Relaxed structures from a DFT study of Mg at the Σ3 (112)[1-10] symmetric tilt grain boundary in fcc Cu

They can include metastable forms and reference structures, such as a clean host or a free molecule. Learned potentials proposed many of the starting structures, and made any amorphous part.

A slab (232 Cu and 1 Mg atoms), relaxed in r2SCAN with the first 20 atoms held:
233
Lattice="5.0567 6.1932 0 -5.0567 6.1932 0 0 0 54.39" pbc="T T F"
Cu -2.526 3.67 26.237
Cu 0.003 3.67 26.237
Cu 2.531 3.67 26.237
Cu 0.003 9.863 26.237
Cu -3.79 5.796 26.675
Cu -1.262 5.796 26.675
Cu 1.267 5.796 26.675
Cu 3.795 5.796 26.675
Cu -1.262 1.969 27.656
Cu 1.267 1.969 27.656
Cu -1.262 8.162 27.656
Cu 1.267 8.162 27.656
Cu 0.003 0.103 28.703
Cu -1.262 4.193 28.675
Cu 1.267 4.193 28.675
Cu -2.526 6.297 28.703
Cu 0.003 6.297 28.703
Cu 2.531 6.297 28.703
Cu -1.262 10.386 28.675
Cu 1.267 10.386 28.675
Mg -0.009 7.753 5.511
Cu -1.265 9.953 6.444
Cu 1.247 9.952 6.443
Cu -1.279 3.757 6.453
Cu 1.261 3.757 6.453
Cu -2.527 5.801 7.063
Cu -0.009 5.753 7.109
Cu 2.508 5.801 7.061
Cu -0.009 11.988 7.089
Cu -1.269 1.648 7.746
Cu 1.249 1.648 7.747
Cu -1.301 7.832 7.783
Cu 1.281 7.831 7.784
Cu -2.534 3.709 8.549
Cu 2.515 3.71 8.549
Cu -0.01 3.684 8.557
Cu -0.009 9.906 8.572
Cu -3.794 5.798 9.246
Cu 3.777 5.798 9.245
Cu -1.272 5.787 9.281
Cu 1.254 5.786 9.281
Cu -0.008 1.651 9.985
Cu -2.543 7.854 9.987
Cu -0.008 7.851 9.98
Cu 2.527 7.854 9.987
Cu -1.268 3.724 10.731
Cu 1.254 3.724 10.731
Cu -1.278 9.922 10.727
Cu 1.264 9.922 10.726
Cu -0.006 11.98 11.441
Cu -2.538 5.791 11.452
Cu -0.006 5.791 11.463
Cu 2.526 5.792 11.452
Cu -1.267 1.659 12.181
Cu 1.255 1.66 12.181
Cu -1.27 7.854 12.175
Cu 1.258 7.854 12.175
Cu -2.532 3.725 12.918
Cu -0.006 3.725 12.92
Cu 2.521 3.726 12.918
Cu -0.005 9.917 12.91
Cu -3.799 5.789 13.643
Cu -1.271 5.79 13.646
Cu 1.262 5.789 13.646
Cu 3.79 5.789 13.642
Cu -0.003 1.658 14.373
Cu -2.531 7.852 14.368
Cu -0.003 7.852 14.369
Cu 2.525 7.852 14.367
Cu -1.266 3.722 15.107
Cu 1.261 3.722 15.107
Cu -1.267 9.915 15.101
Cu 1.261 9.915 15.101
Cu -2.532 5.785 15.833
Cu -0.002 5.785 15.833
Cu 2.527 5.786 15.833
Cu -0.003 11.979 15.834
Cu -1.268 1.657 16.559
Cu 1.263 1.656 16.558
Cu -1.266 7.849 16.558
Cu 1.262 7.85 16.559
Cu -2.531 3.719 17.296
Cu -0.002 3.72 17.3
Cu 2.528 3.719 17.296
Cu -0.001 9.912 17.294
Cu -3.794 5.782 18.024
Cu -1.265 5.782 18.022
Cu 1.264 5.781 18.022
Cu 3.792 5.782 18.024
Cu 0 1.654 18.743
Cu -2.528 7.847 18.746
Cu 0 7.847 18.745
Cu 2.529 7.847 18.746
Cu -1.264 3.717 19.496
Cu 1.265 3.717 19.496
Cu -1.264 9.911 19.494
Cu 1.265 9.911 19.494
Cu -2.527 5.779 20.21
Cu 0.001 5.779 20.21
Cu 2.529 5.779 20.211
Cu 0.001 11.972 20.211
Cu -1.262 1.652 20.928
Cu 1.265 1.652 20.928
Cu -1.263 7.845 20.928
Cu 1.265 7.845 20.928
Cu -2.527 3.714 21.702
Cu 0.002 3.714 21.702
Cu 2.53 3.714 21.702
Cu 0.002 9.907 21.701
Cu -3.79 5.771 22.392
Cu -1.262 5.772 22.392
Cu 1.266 5.772 22.392
Cu 3.795 5.771 22.392
Cu 0.003 1.65 23.104
Cu -2.526 7.843 23.103
Cu 0.003 7.843 23.104
Cu 2.531 7.843 23.103
Cu -1.261 3.709 23.93
Cu 1.267 3.709 23.93
Cu -1.261 9.903 23.93
Cu 1.267 9.902 23.931
Cu -2.525 5.761 24.556
Cu 0.003 5.761 24.556
Cu 2.532 5.762 24.555
Cu 0.003 11.955 24.555
Cu -1.259 1.648 25.266
Cu 1.269 1.648 25.266
Cu -1.26 7.841 25.265
Cu 1.269 7.841 25.265
Cu 0.004 2.363 29.819
Cu -2.524 8.556 29.82
Cu 0.004 8.557 29.819
Cu 2.533 8.556 29.82
Cu -3.788 6.605 30.742
Cu -1.26 6.604 30.742
Cu 1.269 6.604 30.742
Cu 3.797 6.604 30.742
Cu -2.523 4.52 31.043
Cu 0.006 4.52 31.043
Cu 2.534 4.521 31.043
Cu 0.006 10.714 31.043
Cu -1.258 2.55 32.006
Cu 1.27 2.55 32.006
Cu -1.258 8.743 32.006
Cu 1.27 8.744 32.006
Cu 0.004 0.494 32.82
Cu -2.524 6.687 32.82
Cu 0.005 6.687 32.82
Cu 2.533 6.687 32.82
Cu -1.26 4.624 33.36
Cu 1.268 4.624 33.36
Cu -1.26 10.817 33.36
Cu 1.268 10.817 33.36
Cu 0.004 2.587 34.194
Cu -2.525 8.78 34.194
Cu 0.004 8.78 34.194
Cu 2.532 8.78 34.194
Cu -3.79 6.708 34.951
Cu -1.261 6.708 34.95
Cu 1.268 6.708 34.951
Cu 3.796 6.708 34.951
Cu -2.527 4.647 35.604
Cu 0.002 4.647 35.604
Cu 2.53 4.647 35.604
Cu 0.002 10.841 35.604
Cu -1.263 2.592 36.381
Cu 1.266 2.592 36.38
Cu -1.263 8.785 36.381
Cu 1.266 8.785 36.381
Cu 0 0.524 37.118
Cu -2.528 6.717 37.117
Cu 0 6.717 37.117
Cu 2.528 6.717 37.118
Cu -3.793 4.656 37.817
Cu -1.265 4.657 37.817
Cu 1.263 4.657 37.817
Cu 3.792 4.657 37.817
Cu -0.001 2.596 38.566
Cu -2.529 8.789 38.566
Cu -0.001 8.789 38.566
Cu 2.528 8.789 38.566
Cu -3.794 6.723 39.299
Cu -1.266 6.724 39.299
Cu 1.263 6.724 39.299
Cu 3.791 6.724 39.299
Cu -2.531 4.661 40.016
Cu -0.003 4.662 40.016
Cu 2.525 4.661 40.016
Cu -0.003 10.855 40.016
Cu -1.268 2.6 40.752
Cu 1.26 2.6 40.752
Cu -1.268 8.793 40.752
Cu 1.26 8.793 40.752
Cu -0.004 0.534 41.484
Cu -2.533 6.728 41.484
Cu -0.005 6.728 41.484
Cu 2.524 6.728 41.484
Cu -3.797 4.665 42.213
Cu -1.269 4.666 42.213
Cu 1.26 4.665 42.213
Cu 3.788 4.665 42.213
Cu -0.005 2.603 42.941
Cu -2.533 8.796 42.941
Cu -0.005 8.796 42.941
Cu 2.523 8.797 42.941
Cu -3.799 6.732 43.671
Cu -1.27 6.732 43.671
Cu 1.258 6.732 43.671
Cu 3.787 6.732 43.671
Cu -2.535 4.663 44.408
Cu -0.007 4.663 44.408
Cu 2.521 4.663 44.408
Cu -0.007 10.856 44.408
Cu -1.272 2.607 45.127
Cu 1.256 2.607 45.127
Cu -1.272 8.8 45.127
Cu 1.256 8.8 45.127
Cu -0.008 0.507 45.84
Cu -2.536 6.7 45.84
Cu -0.008 6.7 45.84
Cu 2.52 6.7 45.84
Cu -1.272 4.649 46.639
Cu 1.256 4.649 46.639
Cu 3.785 4.649 46.639
Cu 1.256 10.842 46.639
Cu -0.007 2.606 47.294
Cu -2.536 8.799 47.294
Cu -0.007 8.799 47.294
Cu 2.521 8.799 47.294
Cu -3.8 6.773 47.923
Cu -1.271 6.773 47.923
Cu 1.257 6.773 47.923
Cu 3.785 6.773 47.923

A slab (231 Cu and 1 Mg atoms), relaxed in r2SCAN with the first 20 atoms held:
232
Lattice="5.0567 6.1932 0 -5.0567 6.1932 0 0 0 54.39" pbc="T T F"
Cu -2.526 3.67 26.237
Cu 0.003 3.67 26.237
Cu 2.531 3.67 26.237
Cu 0.003 9.863 26.237
Cu -3.79 5.796 26.675
Cu -1.262 5.796 26.675
Cu 1.267 5.796 26.675
Cu 3.795 5.796 26.675
Cu -1.262 1.969 27.656
Cu 1.267 1.969 27.656
Cu -1.262 8.162 27.656
Cu 1.267 8.162 27.656
Cu 0.003 0.103 28.703
Cu -1.262 4.193 28.675
Cu 1.267 4.193 28.675
Cu -2.526 6.297 28.703
Cu 0.003 6.297 28.703
Cu 2.531 6.297 28.703
Cu -1.262 10.386 28.675
Cu 1.267 10.386 28.675
Cu -1.276 10.21 6.343
Cu -1.276 3.71 6.469
Cu 1.308 3.697 6.455
Cu 1.196 9.891 6.455
Cu -2.58 5.685 7.109
Cu 0.027 5.685 7.109
Cu 2.491 5.844 7.11
Cu 0.013 12.037 7.111
Mg -1.277 7.889 7.304
Cu -1.276 1.647 7.782
Cu 1.214 1.635 7.795
Cu 1.29 7.828 7.793
Cu 2.523 3.735 8.534
Cu -0.019 9.927 8.534
Cu -2.544 3.682 8.568
Cu -0.009 3.682 8.568
Cu -3.796 5.808 9.289
Cu -1.275 5.806 9.254
Cu 1.245 5.809 9.289
Cu 3.782 5.812 9.278
Cu -0.011 1.665 10.017
Cu -2.528 7.873 9.965
Cu -0.02 7.873 9.966
Cu 2.521 7.858 10.017
Cu -1.273 3.741 10.734
Cu 1.261 3.737 10.726
Cu -1.273 9.933 10.711
Cu 1.25 9.93 10.726
Cu -2.534 5.808 11.454
Cu -0.01 5.808 11.454
Cu 2.522 5.799 11.469
Cu -0.009 11.992 11.47
Cu -1.272 1.673 12.196
Cu 1.261 1.673 12.186
Cu -1.272 7.869 12.173
Cu 1.252 7.867 12.186
Cu -2.539 3.739 12.914
Cu -0.005 3.738 12.914
Cu 2.524 3.735 12.916
Cu -0.011 9.928 12.915
Cu -1.271 5.802 13.645
Cu -3.798 5.801 13.65
Cu 1.256 5.8 13.65
Cu 3.786 5.8 13.657
Cu -0.004 1.67 14.377
Cu -2.532 7.862 14.374
Cu -0.007 7.863 14.374
Cu 2.521 7.864 14.377
Cu -1.269 3.732 15.102
Cu 1.26 3.732 15.105
Cu -1.269 9.925 15.106
Cu 1.259 9.926 15.104
Cu -2.531 5.795 15.837
Cu -0.005 5.795 15.836
Cu 2.523 5.795 15.839
Cu -0.003 11.988 15.839
Cu -1.268 1.666 16.563
Cu 1.261 1.665 16.563
Cu -1.268 7.859 16.563
Cu 1.26 7.859 16.563
Cu -2.532 3.728 17.298
Cu -0.004 3.728 17.298
Cu 2.525 3.728 17.298
Cu -0.004 9.921 17.299
Cu -3.795 5.789 18.026
Cu -1.267 5.79 18.026
Cu 1.261 5.789 18.026
Cu 3.79 5.789 18.026
Cu -0.002 1.661 18.748
Cu -2.53 7.855 18.748
Cu -0.001 7.855 18.748
Cu 2.527 7.855 18.748
Cu -1.265 3.724 19.497
Cu 1.263 3.724 19.496
Cu -1.265 9.917 19.497
Cu 1.263 9.917 19.496
Cu -2.529 5.784 20.212
Cu -0.001 5.785 20.212
Cu 2.528 5.785 20.212
Cu -0.001 11.978 20.212
Cu -1.264 1.657 20.93
Cu 1.264 1.657 20.93
Cu -1.264 7.85 20.93
Cu 1.264 7.85 20.93
Cu -2.528 3.718 21.703
Cu 0 3.718 21.703
Cu 2.529 3.718 21.703
Cu 0 9.911 21.703
Cu -3.791 5.775 22.393
Cu -1.263 5.775 22.393
Cu 1.265 5.775 22.393
Cu 3.794 5.775 22.393
Cu 0.002 1.653 23.105
Cu -2.526 7.846 23.105
Cu 0.002 7.846 23.105
Cu 2.53 7.846 23.105
Cu -1.262 3.711 23.931
Cu 1.266 3.712 23.931
Cu -1.262 9.905 23.932
Cu 1.266 9.905 23.932
Cu -2.526 5.763 24.556
Cu 0.003 5.763 24.556
Cu 2.531 5.763 24.556
Cu 0.003 11.957 24.556
Cu -1.26 1.648 25.266
Cu 1.268 1.649 25.266
Cu -1.26 7.842 25.266
Cu 1.268 7.842 25.266
Cu 0.004 2.363 29.819
Cu -2.524 8.556 29.82
Cu 0.004 8.556 29.82
Cu 2.532 8.557 29.82
Cu -3.789 6.605 30.742
Cu -1.26 6.604 30.742
Cu 1.268 6.605 30.742
Cu 3.797 6.604 30.742
Cu -2.523 4.521 31.043
Cu 0.005 4.521 31.043
Cu 2.533 4.521 31.043
Cu 0.005 10.714 31.043
Cu -1.259 2.551 32.006
Cu 1.269 2.55 32.006
Cu -1.259 8.744 32.006
Cu 1.269 8.744 32.006
Cu 0.004 0.494 32.819
Cu -2.525 6.688 32.819
Cu 0.004 6.687 32.819
Cu 2.532 6.688 32.819
Cu -1.261 4.624 33.36
Cu 1.267 4.624 33.36
Cu -1.261 10.818 33.36
Cu 1.267 10.817 33.36
Cu 0.003 2.587 34.194
Cu -2.526 8.78 34.194
Cu 0.003 8.78 34.194
Cu 2.531 8.78 34.194
Cu -3.791 6.709 34.95
Cu -1.262 6.708 34.95
Cu 1.266 6.708 34.95
Cu 3.794 6.708 34.95
Cu -2.528 4.648 35.603
Cu 0 4.648 35.603
Cu 2.529 4.647 35.603
Cu 0.001 10.841 35.603
Cu -1.264 2.592 36.38
Cu 1.264 2.592 36.38
Cu -1.264 8.786 36.38
Cu 1.264 8.786 36.38
Cu -0.002 0.524 37.117
Cu -2.53 6.718 37.117
Cu -0.002 6.718 37.116
Cu 2.527 6.718 37.116
Cu -3.795 4.657 37.816
Cu -1.267 4.657 37.816
Cu 1.262 4.657 37.816
Cu 3.79 4.657 37.816
Cu -0.002 2.596 38.565
Cu -2.531 8.79 38.565
Cu -0.002 8.789 38.565
Cu 2.526 8.789 38.565
Cu -3.796 6.725 39.298
Cu -1.268 6.724 39.298
Cu 1.261 6.724 39.298
Cu 3.789 6.724 39.298
Cu -2.533 4.662 40.015
Cu -0.005 4.662 40.015
Cu 2.524 4.662 40.015
Cu -0.005 10.855 40.015
Cu -1.27 2.601 40.751
Cu 1.259 2.601 40.751
Cu -1.27 8.794 40.751
Cu 1.259 8.794 40.751
Cu -0.006 0.536 41.482
Cu -2.535 6.729 41.482
Cu -0.006 6.729 41.482
Cu 2.522 6.729 41.482
Cu -3.799 4.667 42.212
Cu -1.271 4.667 42.212
Cu 1.258 4.667 42.212
Cu 3.786 4.667 42.212
Cu -0.007 2.605 42.939
Cu -2.535 8.798 42.939
Cu -0.007 8.798 42.939
Cu 2.522 8.798 42.939
Cu -3.801 6.733 43.669
Cu -1.272 6.733 43.669
Cu 1.256 6.733 43.669
Cu 3.784 6.733 43.669
Cu -2.538 4.665 44.406
Cu -0.01 4.665 44.406
Cu 2.519 4.665 44.406
Cu -0.009 10.858 44.406
Cu -1.274 2.609 45.124
Cu 1.254 2.609 45.124
Cu -1.274 8.802 45.125
Cu 1.254 8.802 45.125
Cu -0.01 0.509 45.838
Cu -2.539 6.702 45.838
Cu -0.01 6.702 45.838
Cu 2.518 6.702 45.838
Cu -1.275 4.651 46.637
Cu 1.254 4.651 46.637
Cu 3.782 4.651 46.637
Cu 1.253 10.844 46.637
Cu -0.01 2.607 47.292
Cu -2.538 8.801 47.292
Cu -0.01 8.801 47.292
Cu 2.518 8.801 47.292
Cu -3.802 6.774 47.921
Cu -1.274 6.774 47.921
Cu 1.254 6.775 47.921
Cu 3.783 6.775 47.921
